Relaxed structures: I4/mmm NbPd3(001) on P-3m1 CaMg2N2(10-11)

8 cells of NbPd3(001) on 5 of CaMg2N2(10-11), with [120] along [1-10-1]; the film is strained by +1.1% and −2.9% in the plane and +1.1% along its normal. The learned potential PET-MAD placed the film on the substrate, for up to three pairs of terminations. DFT then relaxed up to 6 Å on each side of the interface, with the rest of the substrate held and the rest of the film rigid, and the same atoms of each slab alone.

The interface (35 Ca, 70 Mg, 70 N, 24 Nb and 72 Pd atoms), relaxed in r2SCAN+rVV10:
271
Lattice="-5.2847 -6.768 0 12.331 -6.768 0 0 0 43.2" pbc="T T F"
Mg 3.519 -11.191 6.536
Mg 7.043 -11.191 6.536
Mg -1.765 -4.423 6.536
Mg 1.758 -4.423 6.536
Mg 5.281 -4.423 6.536
N 1.759 -10.236 7.072
N 5.282 -10.236 7.072
N 8.806 -10.236 7.072
N -0.002 -3.468 7.072
N 3.521 -3.468 7.072
Ca 0.004 -8.189 7.175
Ca 3.527 -8.189 7.175
Ca 7.051 -8.189 7.175
Ca 10.574 -8.189 7.175
Ca 1.766 -1.421 7.175
N 7.043 -13.154 7.507
N -1.765 -6.386 7.507
N 1.759 -6.386 7.507
N 5.282 -6.386 7.507
N 8.805 -6.386 7.507
Mg 5.281 -12.214 8.166
Mg -3.527 -5.447 8.166
Mg -0.004 -5.447 8.166
Mg 3.519 -5.447 8.166
Mg 7.043 -5.447 8.166
Mg 1.762 -9.741 9.121
Mg 5.285 -9.741 9.121
Mg 8.808 -9.741 9.121
Mg 0 -2.973 9.121
Mg 3.523 -2.973 9.121
N 0 -8.79 9.787
N 3.524 -8.79 9.787
N 7.047 -8.79 9.787
N 10.57 -8.79 9.787
N 1.762 -2.022 9.787
Ca -1.762 -6.901 9.989
Ca 1.761 -6.901 9.989
Ca 5.284 -6.901 9.989
Ca 8.807 -6.901 9.989
Ca -0.001 -0.133 9.989
N 5.284 -11.75 10.201
N -3.523 -4.982 10.201
N 0 -4.982 10.201
N 3.523 -4.982 10.201
N 7.046 -4.982 10.201
Mg 3.523 -10.79 10.821
Mg 7.046 -10.79 10.821
Mg -1.762 -4.022 10.821
Mg 1.761 -4.022 10.821
Mg 5.284 -4.022 10.821
Mg 0 -8.36 11.867
Mg 3.523 -8.36 11.867
Mg 7.046 -8.36 11.867
Mg 10.569 -8.36 11.867
Mg 1.762 -1.592 11.867
N -1.762 -7.404 12.523
N 1.762 -7.404 12.523
N 5.285 -7.404 12.523
N 8.808 -7.404 12.523
N 0 -0.635 12.523
Ca 5.285 -12.27 12.702
Ca -3.523 -5.502 12.702
Ca 0 -5.502 12.702
Ca 3.523 -5.502 12.702
Ca 7.046 -5.502 12.702
N 3.523 -10.368 12.881
N 7.046 -10.368 12.881
N -1.762 -3.6 12.881
N 1.762 -3.601 12.881
N 5.285 -3.6 12.881
Mg 1.762 -9.412 13.537
Mg 5.285 -9.412 13.537
Mg 8.808 -9.412 13.537
Mg 0 -2.644 13.537
Mg 3.523 -2.644 13.537
Mg -1.762 -6.985 14.591
Mg 1.762 -6.985 14.591
Mg 5.285 -6.985 14.591
Mg 8.808 -6.985 14.591
Mg 0 -0.217 14.591
N -3.523 -6.028 15.247
N 0 -6.028 15.247
N 3.523 -6.028 15.247
N 7.046 -6.028 15.247
N 10.569 -6.028 15.247
Ca 3.523 -10.895 15.426
Ca 7.046 -10.895 15.426
Ca -1.762 -4.127 15.426
Ca 1.762 -4.127 15.426
Ca 5.285 -4.127 15.426
N 1.762 -8.993 15.605
N 5.285 -8.993 15.605
N 8.808 -8.993 15.605
N 0 -2.225 15.605
N 3.523 -2.225 15.605
Mg 0 -8.036 16.261
Mg 3.523 -8.036 16.261
Mg 7.046 -8.036 16.261
Mg 10.569 -8.036 16.261
Mg 1.762 -1.268 16.261
Mg 5.285 -12.377 17.314
Mg -3.523 -5.609 17.314
Mg 0 -5.609 17.314
Mg 3.523 -5.609 17.314
Mg 7.046 -5.609 17.314
N 3.523 -11.421 17.97
N 7.046 -11.421 17.97
N -1.762 -4.652 17.97
N 1.762 -4.652 17.97
N 5.285 -4.652 17.97
Ca 1.762 -9.519 18.149
Ca 5.285 -9.519 18.149
Ca 8.808 -9.519 18.149
Ca 0 -2.751 18.149
Ca 3.523 -2.751 18.149
N -3.523 -7.617 18.328
N 0 -7.617 18.328
N 3.523 -7.617 18.328
N 7.046 -7.617 18.328
N 10.569 -7.617 18.328
Mg 7.046 -13.429 18.984
Mg -1.762 -6.661 18.984
Mg 1.762 -6.661 18.984
Mg 5.285 -6.661 18.984
Mg 8.808 -6.661 18.984
Mg 3.546 -10.979 19.991
Mg 7.074 -11.014 20.045
Mg 5.181 -4.218 20.027
Mg 1.762 -4.253 20.082
Mg -1.748 -4.239 20.126
N 5.299 -10.044 20.544
N 3.464 -3.199 20.636
N 1.738 -10.146 20.694
N 8.832 -10.08 20.797
Ca 3.512 -8.124 20.81
Ca 7.117 -8.182 20.885
Ca 0.025 -8.11 20.877
N 0.017 -3.294 20.899
Ca 1.713 -1.372 20.859
Ca 10.578 -8.128 20.974
N 1.756 -6.24 21.027
N 5.254 -6.246 20.987
N 8.791 -6.23 21.031
N 7.043 -13.007 21.084
N -1.774 -6.259 21.157
Mg 7.003 -5.38 21.396
Mg 5.225 -12.038 21.673
Mg 3.531 -5.474 21.779
Mg -3.55 -5.288 21.79
Mg 0.057 -5.328 21.792
Mg 5.281 -9.56 22.513
Mg 3.64 -2.962 22.643
Mg 1.831 -9.664 22.741
Mg 8.865 -9.589 22.934
N 3.559 -8.542 23.122
Mg -0.167 -2.878 23.064
N 0.017 -8.636 23.207
N 7.001 -8.542 23.235
N 10.516 -8.376 23.377
N 5.204 -11.369 23.628
Ca -1.622 -6.968 23.73
N 3.822 -4.832 23.693
Ca 6.707 -13.243 23.782
Ca 8.684 -6.755 23.832
Ca 1.826 -7.158 23.909
Ca 5.169 -6.951 23.886
N 0.09 -4.984 23.902
N -3.716 -4.835 23.94
N 1.802 -2.074 23.923
Mg 6.767 -10.209 24.543
Mg 2.088 -4.251 24.459
Mg 3.87 -10.037 24.603
Mg 5.175 -3.47 24.601
N 7.208 -3.964 24.775
Mg 10.593 -8.885 25.408
Nb -0.471 -4.743 25.72
Nb -3.461 -4.899 25.813
Nb 1.551 -1.835 25.818
Nb 1.931 -10.43 26.647
Pd 12.135 -6.917 26.636
Pd 5.229 -11.299 26.663
Pd 8.27 -9.318 26.721
Pd 3.145 -7.935 26.728
Pd -2.034 -6.878 26.719
Pd 6.709 -6.303 26.69
Nb 4.044 -5.38 26.93
Pd 1.699 -4.22 26.948
Pd 4.57 -2.704 26.928
Nb 5.716 -8.667 27.058
Nb 0.581 -7.105 27.055
Nb 9.359 -6.869 27.169
Pd -0.36 -5.29 28.735
Pd 4.033 -9.568 28.839
Pd 10.251 -8.693 28.751
Pd 8.373 -5.237 28.824
Pd -2.988 -4.447 28.818
Pd 6.705 -10.367 28.859
Pd 1.413 -8.745 28.913
Pd 7.547 -7.814 28.912
Pd -3.852 -6.985 28.857
Pd 4.884 -7.009 28.899
Pd 2.295 -6.171 28.875
Pd 5.763 -4.495 28.867
Pd 0.525 -2.732 28.893
Pd -1.217 -7.844 29.05
Pd 11.112 -6.098 28.974
Pd 3.181 -3.619 29.05
Pd 7.603 -12.05 30.844
Nb 8.48 -9.54 30.838
Pd 9.327 -6.987 30.833
Nb -2.134 -6.1 30.834
Pd -1.239 -3.605 30.815
Nb 4.922 -11.212 30.907
Pd 2.286 -10.402 30.905
Pd 5.807 -8.7 30.872
Nb 3.16 -7.868 30.912
Pd 0.544 -6.967 30.884
Nb 6.676 -6.138 30.92
Pd 4.04 -5.337 30.914
Nb 1.368 -4.435 30.859
Nb 4.942 -2.773 30.936
Pd 2.244 -1.885 30.868
Nb -0.345 -1.067 30.85
Pd 6.688 -10.375 32.888
Pd 4.045 -9.53 32.881
Pd 1.403 -8.683 32.888
Pd 10.211 -8.683 32.888
Pd -1.24 -7.838 32.881
Pd 7.568 -7.838 32.881
Pd -3.882 -6.991 32.888
Pd 4.926 -6.991 32.888
Pd 2.283 -6.146 32.881
Pd 11.091 -6.146 32.881
Pd -0.358 -5.299 32.888
Pd 8.45 -5.299 32.888
Pd -3.002 -4.454 32.881
Pd 5.806 -4.454 32.881
Pd 3.165 -3.607 32.888
Pd 0.522 -2.762 32.881
Nb 7.571 -12.068 34.922
Pd 4.924 -11.221 34.908
Nb 2.287 -10.376 34.922
Pd 8.447 -9.529 34.908
Nb 5.81 -8.684 34.922
Pd 3.162 -7.837 34.908
Nb 0.525 -6.991 34.922
Nb 9.333 -6.992 34.922
Pd -2.123 -6.145 34.908
Pd 6.685 -6.145 34.908
Nb 4.048 -5.3 34.922
Pd 1.401 -4.453 34.908
Nb -1.237 -3.607 34.922
Pd 4.924 -2.761 34.908
Nb 2.287 -1.915 34.922
Pd -0.361 -1.069 34.908
Pd 6.688 -10.375 36.795
Pd 4.046 -9.529 36.798
Pd 1.404 -8.683 36.795
Pd 10.211 -8.683 36.795
Pd -1.238 -7.837 36.798
Pd 7.569 -7.837 36.798
Pd -3.881 -6.991 36.795
Pd 4.927 -6.991 36.795
Pd 2.285 -6.145 36.798
Pd 11.092 -6.145 36.798
Pd -0.358 -5.299 36.795
Pd 8.45 -5.299 36.795
Pd -3 -4.453 36.798
Pd 5.808 -4.453 36.798
Pd 3.165 -3.607 36.795
Pd 0.523 -2.761 36.798

The strained slab of I4/mmm NbPd3(001) alone (24 Nb and 72 Pd atoms), relaxed in r2SCAN+rVV10:
96
Lattice="-5.2847 -6.768 0 12.331 -6.768 0 0 0 23.04" pbc="T T F"
Pd 4.872 -11.208 6.546
Pd 8.396 -9.516 6.546
Pd 3.111 -7.824 6.546
Pd -2.174 -6.132 6.546
Pd 6.634 -6.132 6.546
Pd 1.349 -4.44 6.546
Pd 4.872 -2.748 6.546
Pd -0.412 -1.056 6.546
Nb 7.52 -12.057 6.575
Nb 2.235 -10.366 6.575
Nb 5.758 -8.674 6.575
Nb 0.474 -6.981 6.575
Nb 9.282 -6.981 6.575
Nb 3.997 -5.29 6.575
Nb -1.288 -3.598 6.575
Nb 2.235 -1.905 6.575
Pd 6.637 -10.364 8.539
Pd 1.352 -8.672 8.539
Pd 10.16 -8.672 8.539
Pd -3.933 -6.98 8.539
Pd 4.875 -6.98 8.539
Pd -0.409 -5.288 8.539
Pd 8.399 -5.288 8.539
Pd 3.114 -3.596 8.539
Pd 3.995 -9.518 8.56
Pd -1.29 -7.826 8.56
Pd 7.518 -7.826 8.56
Pd 2.233 -6.134 8.56
Pd 11.041 -6.134 8.56
Pd -3.052 -4.442 8.56
Pd 5.756 -4.442 8.56
Pd 0.472 -2.75 8.56
Pd 7.517 -12.056 10.574
Nb 4.875 -11.21 10.591
Pd 2.233 -10.364 10.574
Nb 8.399 -9.518 10.591
Pd 5.756 -8.672 10.574
Nb 3.114 -7.826 10.591
Pd 0.471 -6.98 10.574
Pd 9.279 -6.98 10.574
Nb -2.171 -6.134 10.591
Nb 6.637 -6.134 10.591
Pd 3.994 -5.288 10.574
Nb 1.352 -4.442 10.591
Pd -1.29 -3.596 10.574
Nb 4.875 -2.75 10.591
Pd 2.233 -1.904 10.574
Nb -0.409 -1.058 10.591
Pd 6.638 -10.364 12.585
Pd 3.994 -9.518 12.578
Pd 1.353 -8.672 12.585
Pd 10.161 -8.672 12.585
Pd -1.29 -7.826 12.578
Pd 7.518 -7.826 12.578
Pd -3.932 -6.98 12.585
Pd 4.876 -6.98 12.585
Pd 2.233 -6.134 12.578
Pd 11.041 -6.134 12.578
Pd -0.409 -5.288 12.585
Pd 8.399 -5.288 12.585
Pd -3.052 -4.442 12.578
Pd 5.756 -4.442 12.578
Pd 3.114 -3.596 12.585
Pd 0.471 -2.75 12.578
Nb 7.521 -12.056 14.619
Pd 4.873 -11.209 14.605
Nb 2.236 -10.364 14.619
Pd 8.397 -9.517 14.605
Nb 5.759 -8.672 14.619
Pd 3.112 -7.825 14.605
Nb 0.475 -6.98 14.619
Nb 9.282 -6.98 14.619
Pd -2.173 -6.133 14.605
Pd 6.635 -6.133 14.605
Nb 3.998 -5.288 14.619
Pd 1.35 -4.441 14.605
Nb -1.287 -3.596 14.619
Pd 4.873 -2.749 14.605
Nb 2.236 -1.904 14.619
Pd -0.411 -1.057 14.605
Pd 6.638 -10.364 16.492
Pd 3.996 -9.517 16.495
Pd 1.353 -8.672 16.492
Pd 10.161 -8.672 16.492
Pd -1.289 -7.825 16.495
Pd 7.519 -7.825 16.495
Pd -3.932 -6.98 16.492
Pd 4.876 -6.98 16.492
Pd 2.234 -6.133 16.495
Pd 11.042 -6.133 16.495
Pd -0.408 -5.288 16.492
Pd 8.399 -5.288 16.492
Pd -3.051 -4.441 16.495
Pd 5.757 -4.441 16.495
Pd 3.115 -3.596 16.492
Pd 0.472 -2.749 16.495

The interface (35 Ca, 70 Mg, 70 N, 24 Nb and 72 Pd atoms), relaxed in r2SCAN+rVV10:
271
Lattice="-5.2847 -6.768 0 12.331 -6.768 0 0 0 43.2" pbc="T T F"
Mg 3.519 -11.191 6.637
Mg 7.043 -11.191 6.637
Mg -1.765 -4.423 6.637
Mg 1.758 -4.423 6.637
Mg 5.281 -4.423 6.637
N 1.759 -10.236 7.173
N 5.282 -10.236 7.173
N 8.806 -10.236 7.173
N -0.002 -3.468 7.173
N 3.521 -3.468 7.173
Ca 0.004 -8.189 7.276
Ca 3.527 -8.189 7.276
Ca 7.051 -8.189 7.276
Ca 10.574 -8.189 7.276
Ca 1.766 -1.421 7.276
N 7.043 -13.154 7.608
N -1.765 -6.386 7.608
N 1.759 -6.386 7.608
N 5.282 -6.386 7.608
N 8.805 -6.386 7.608
Mg 5.281 -12.214 8.267
Mg -3.527 -5.447 8.267
Mg -0.004 -5.447 8.267
Mg 3.519 -5.447 8.267
Mg 7.043 -5.447 8.267
Mg 1.762 -9.741 9.222
Mg 5.285 -9.741 9.222
Mg 8.808 -9.741 9.222
Mg 0 -2.973 9.222
Mg 3.523 -2.973 9.222
N 0 -8.79 9.888
N 3.524 -8.79 9.888
N 7.047 -8.79 9.888
N 10.57 -8.79 9.888
N 1.762 -2.022 9.888
Ca -1.762 -6.901 10.09
Ca 1.761 -6.901 10.09
Ca 5.284 -6.901 10.09
Ca 8.807 -6.901 10.09
Ca -0.001 -0.133 10.09
N 5.284 -11.75 10.302
N -3.523 -4.982 10.302
N 0 -4.982 10.302
N 3.523 -4.982 10.302
N 7.046 -4.982 10.302
Mg 3.523 -10.79 10.921
Mg 7.046 -10.79 10.921
Mg -1.762 -4.022 10.921
Mg 1.761 -4.022 10.921
Mg 5.284 -4.022 10.921
Mg 0 -8.36 11.968
Mg 3.523 -8.36 11.968
Mg 7.046 -8.36 11.968
Mg 10.569 -8.36 11.968
Mg 1.762 -1.592 11.968
N -1.762 -7.404 12.624
N 1.762 -7.404 12.624
N 5.285 -7.404 12.624
N 8.808 -7.404 12.624
N 0 -0.635 12.624
Ca 5.285 -12.27 12.803
Ca -3.523 -5.502 12.803
Ca 0 -5.502 12.803
Ca 3.523 -5.502 12.803
Ca 7.046 -5.502 12.803
N 3.523 -10.368 12.982
N 7.046 -10.368 12.982
N -1.762 -3.6 12.982
N 1.762 -3.601 12.982
N 5.285 -3.6 12.982
Mg 1.762 -9.412 13.638
Mg 5.285 -9.412 13.638
Mg 8.808 -9.412 13.638
Mg 0 -2.644 13.638
Mg 3.523 -2.644 13.638
Mg -1.762 -6.985 14.691
Mg 1.762 -6.985 14.691
Mg 5.285 -6.985 14.691
Mg 8.808 -6.985 14.691
Mg 0 -0.217 14.691
N -3.523 -6.028 15.347
N 0 -6.028 15.347
N 3.523 -6.028 15.347
N 7.046 -6.028 15.347
N 10.569 -6.028 15.347
Ca 3.523 -10.895 15.526
Ca 7.046 -10.895 15.526
Ca -1.762 -4.127 15.526
Ca 1.762 -4.127 15.526
Ca 5.285 -4.127 15.526
N 1.762 -8.993 15.705
N 5.285 -8.993 15.705
N 8.808 -8.993 15.705
N 0 -2.225 15.705
N 3.523 -2.225 15.705
Mg 0 -8.036 16.362
Mg 3.523 -8.036 16.362
Mg 7.046 -8.036 16.362
Mg 10.569 -8.036 16.362
Mg 1.762 -1.268 16.362
Mg 5.285 -12.377 17.415
Mg -3.523 -5.609 17.415
Mg 0 -5.609 17.415
Mg 3.523 -5.609 17.415
Mg 7.046 -5.609 17.415
N 3.523 -11.421 18.071
N 7.046 -11.421 18.071
N -1.762 -4.652 18.071
N 1.762 -4.652 18.071
N 5.285 -4.652 18.071
Ca 1.762 -9.519 18.25
Ca 5.285 -9.519 18.25
Ca 8.808 -9.519 18.25
Ca 0 -2.751 18.25
Ca 3.523 -2.751 18.25
N -3.523 -7.617 18.429
N 0 -7.617 18.429
N 3.523 -7.617 18.429
N 7.046 -7.617 18.429
N 10.569 -7.617 18.429
Mg 7.046 -13.429 19.085
Mg -1.762 -6.661 19.085
Mg 1.762 -6.661 19.085
Mg 5.285 -6.661 19.085
Mg 8.808 -6.661 19.085
Mg 3.526 -11.002 20.134
Mg 7.044 -11.008 20.148
Mg 5.29 -4.235 20.142
Mg -1.762 -4.234 20.154
Mg 1.761 -4.234 20.155
N 1.769 -10.045 20.758
N 5.283 -10.037 20.751
N 8.805 -10.047 20.77
N -0.003 -3.265 20.8
N 3.533 -3.281 20.777
Ca 3.529 -8.11 20.944
Ca 7.046 -8.117 20.944
Ca 0.005 -8.11 20.962
Ca 10.57 -8.111 20.97
Ca 1.766 -1.37 20.993
N 7.033 -13.016 21.17
N -1.755 -6.25 21.17
N 8.812 -6.252 21.15
N 1.764 -6.24 21.168
N 5.29 -6.25 21.155
Mg 5.269 -12.071 21.839
Mg -3.527 -5.334 21.843
Mg -0.001 -5.297 21.847
Mg 3.537 -5.316 21.83
Mg 7.058 -5.326 21.819
Mg 1.795 -9.571 22.772
Mg 5.286 -9.569 22.771
Mg 8.783 -9.591 22.79
Mg 3.589 -2.844 22.818
Mg -0.03 -2.788 22.865
N 0.052 -8.667 23.442
N 3.525 -8.614 23.406
N 7.024 -8.613 23.405
N 1.812 -1.878 23.434
N 10.523 -8.65 23.463
Ca 5.27 -6.854 23.841
Ca 7.008 -13.489 23.863
N 5.309 -11.5 23.857
Ca -1.71 -6.926 23.869
Ca 8.732 -6.873 23.85
Ca 1.805 -6.837 23.861
N 7.124 -4.867 23.854
N -3.618 -4.807 23.875
N -0.011 -4.775 23.869
N 3.588 -4.798 23.874
Mg 3.561 -10.577 24.402
Mg 5.412 -3.877 24.428
Mg 1.783 -3.792 24.393
Mg 7.027 -10.465 24.477
Mg -1.854 -3.901 24.461
Pd 7.036 -5.828 26.344
Pd 8.086 -11.862 26.44
Pd 5.309 -11.033 26.403
Pd 6.25 -8.449 26.397
Pd 3.55 -7.662 26.449
Pd 4.259 -5.065 26.426
Pd 8.899 -9.267 26.51
Pd 2.584 -1.683 26.523
Pd -0.073 -9.22 26.559
Pd 9.738 -6.738 26.604
Pd -1.681 -5.896 26.633
Pd 0.016 -0.838 26.633
Pd 2.56 -10.104 26.68
Pd 0.893 -6.763 26.678
Pd -0.788 -3.351 26.709
Pd 1.737 -4.25 26.811
Nb 5.303 -6.772 28.332
Pd 6.223 -12.604 28.433
Nb 7.083 -10.118 28.37
Pd 4.492 -9.32 28.374
Pd 7.898 -7.547 28.365
Pd 6.077 -4.259 28.411
Nb 1.767 -8.449 28.52
Nb 10.57 -8.414 28.511
Pd -0.915 -7.609 28.513
Nb -3.511 -6.736 28.472
Pd 2.722 -5.997 28.493
Nb 8.81 -5.056 28.452
Pd -2.637 -4.187 28.483
Nb 3.549 -3.366 28.484
Nb -0.01 -5.073 28.6
Pd 0.911 -2.477 28.569
Pd 7.94 -11.801 30.502
Pd 5.298 -10.969 30.503
Pd 2.655 -10.151 30.472
Pd 0.019 -9.305 30.522
Pd 8.803 -9.258 30.499
Pd 6.188 -8.44 30.463
Pd 3.563 -7.634 30.515
Pd 0.898 -6.765 30.525
Pd 9.692 -6.73 30.483
Pd -1.764 -5.896 30.541
Pd 7.054 -5.906 30.491
Pd 4.42 -5.08 30.509
Pd 1.789 -4.229 30.529
Pd -0.877 -3.351 30.529
Pd 2.657 -1.674 30.54
Pd 0.002 -0.795 30.533
Nb 6.177 -12.671 32.487
Pd 7.061 -10.133 32.529
Nb 4.415 -9.287 32.487
Pd 1.776 -8.441 32.529
Pd 10.584 -8.441 32.529
Nb -0.87 -7.595 32.487
Nb 7.938 -7.595 32.487
Pd -3.509 -6.749 32.529
Pd 5.299 -6.749 32.529
Nb 2.654 -5.903 32.487
Pd 0.014 -5.057 32.529
Pd 8.822 -5.057 32.529
Nb -2.631 -4.211 32.487
Nb 6.177 -4.211 32.487
Pd 3.538 -3.365 32.529
Nb 0.892 -2.519 32.487
Pd 5.298 -10.979 34.54
Pd 0.014 -9.287 34.54
Pd 8.822 -9.287 34.54
Pd 3.537 -7.595 34.54
Pd -1.748 -5.903 34.54
Pd 7.06 -5.903 34.54
Pd 1.775 -4.211 34.54
Pd 0.014 -0.827 34.54
Pd 7.942 -11.825 34.554
Pd 2.657 -10.133 34.554
Pd 6.18 -8.441 34.554
Pd 0.896 -6.749 34.554
Pd 9.704 -6.749 34.554
Pd 4.419 -5.057 34.554
Pd -0.866 -3.365 34.554
Pd 2.657 -1.673 34.554
Pd 6.175 -12.67 36.54
Nb 7.06 -10.136 36.496
Pd 4.413 -9.286 36.54
Nb 1.775 -8.444 36.496
Nb 10.583 -8.444 36.496
Pd -0.872 -7.594 36.54
Pd 7.936 -7.594 36.54
Nb -3.509 -6.752 36.496
Nb 5.298 -6.752 36.496
Pd 2.651 -5.902 36.54
Nb 0.014 -5.06 36.496
Nb 8.822 -5.06 36.496
Pd -2.633 -4.21 36.54
Pd 6.175 -4.21 36.54
Nb 3.537 -3.368 36.496
Pd 0.89 -2.518 36.54

The strained slab of I4/mmm NbPd3(001) alone (24 Nb and 72 Pd atoms), relaxed in r2SCAN+rVV10:
96
Lattice="-5.2847 -6.768 0 12.331 -6.768 0 0 0 23.04" pbc="T T F"
Pd 5.306 -10.976 6.53
Pd 0.022 -9.284 6.53
Pd 8.829 -9.284 6.53
Pd 3.545 -7.592 6.53
Pd -1.74 -5.9 6.53
Pd 7.068 -5.9 6.53
Pd 1.783 -4.208 6.53
Pd 0.022 -0.824 6.53
Pd 7.949 -11.822 6.553
Pd 2.664 -10.13 6.553
Pd 6.187 -8.438 6.553
Pd 0.902 -6.746 6.553
Pd 9.71 -6.746 6.553
Pd 4.426 -5.054 6.553
Pd -0.859 -3.362 6.553
Pd 2.664 -1.67 6.553
Pd 6.187 -12.668 8.412
Nb 7.068 -10.13 8.432
Pd 4.425 -9.284 8.412
Nb 1.783 -8.438 8.432
Nb 10.591 -8.438 8.432
Pd -0.859 -7.592 8.412
Pd 7.949 -7.592 8.412
Nb -3.501 -6.746 8.432
Nb 5.306 -6.746 8.432
Pd 2.664 -5.9 8.412
Nb 0.022 -5.054 8.432
Nb 8.83 -5.054 8.432
Pd -2.621 -4.208 8.412
Pd 6.187 -4.208 8.412
Nb 3.545 -3.362 8.432
Pd 0.902 -2.516 8.412
Pd 7.948 -11.822 10.458
Pd 5.306 -10.976 10.473
Pd 2.663 -10.13 10.458
Pd 0.021 -9.284 10.473
Pd 8.829 -9.284 10.473
Pd 6.187 -8.438 10.458
Pd 3.544 -7.593 10.473
Pd 0.902 -6.747 10.458
Pd 9.71 -6.747 10.458
Pd -1.74 -5.9 10.473
Pd 7.068 -5.901 10.473
Pd 4.425 -5.054 10.458
Pd 1.783 -4.208 10.473
Pd -0.86 -3.362 10.458
Pd 2.663 -1.671 10.458
Pd 0.021 -0.825 10.473
Nb 6.185 -12.669 12.442
Nb 4.424 -9.285 12.442
Nb -0.861 -7.593 12.442
Nb 7.947 -7.593 12.442
Nb 2.662 -5.901 12.442
Nb -2.623 -4.209 12.442
Nb 6.185 -4.209 12.442
Nb 0.901 -2.517 12.442
Pd 7.069 -10.13 12.484
Pd 1.784 -8.438 12.484
Pd 10.592 -8.438 12.484
Pd -3.5 -6.746 12.484
Pd 5.308 -6.746 12.484
Pd 0.023 -5.054 12.484
Pd 8.831 -5.054 12.484
Pd 3.546 -3.362 12.484
Pd 7.95 -11.823 14.509
Pd 5.307 -10.977 14.495
Pd 2.666 -10.131 14.509
Pd 0.022 -9.285 14.495
Pd 8.83 -9.285 14.495
Pd 6.189 -8.439 14.509
Pd 3.546 -7.593 14.495
Pd 0.904 -6.747 14.509
Pd 9.712 -6.747 14.509
Pd -1.739 -5.901 14.495
Pd 7.069 -5.901 14.495
Pd 4.427 -5.055 14.509
Pd 1.784 -4.209 14.495
Pd -0.857 -3.363 14.509
Pd 2.666 -1.671 14.509
Pd 0.022 -0.825 14.495
Pd 6.183 -12.668 16.495
Nb 7.069 -10.134 16.451
Pd 4.421 -9.284 16.495
Nb 1.784 -8.442 16.451
Nb 10.592 -8.442 16.451
Pd -0.863 -7.592 16.495
Pd 7.945 -7.592 16.495
Nb -3.501 -6.75 16.451
Nb 5.307 -6.75 16.451
Pd 2.66 -5.9 16.495
Nb 0.022 -5.058 16.451
Nb 8.83 -5.058 16.451
Pd -2.625 -4.208 16.495
Pd 6.183 -4.208 16.495
Nb 3.546 -3.366 16.451
Pd 0.898 -2.516 16.495
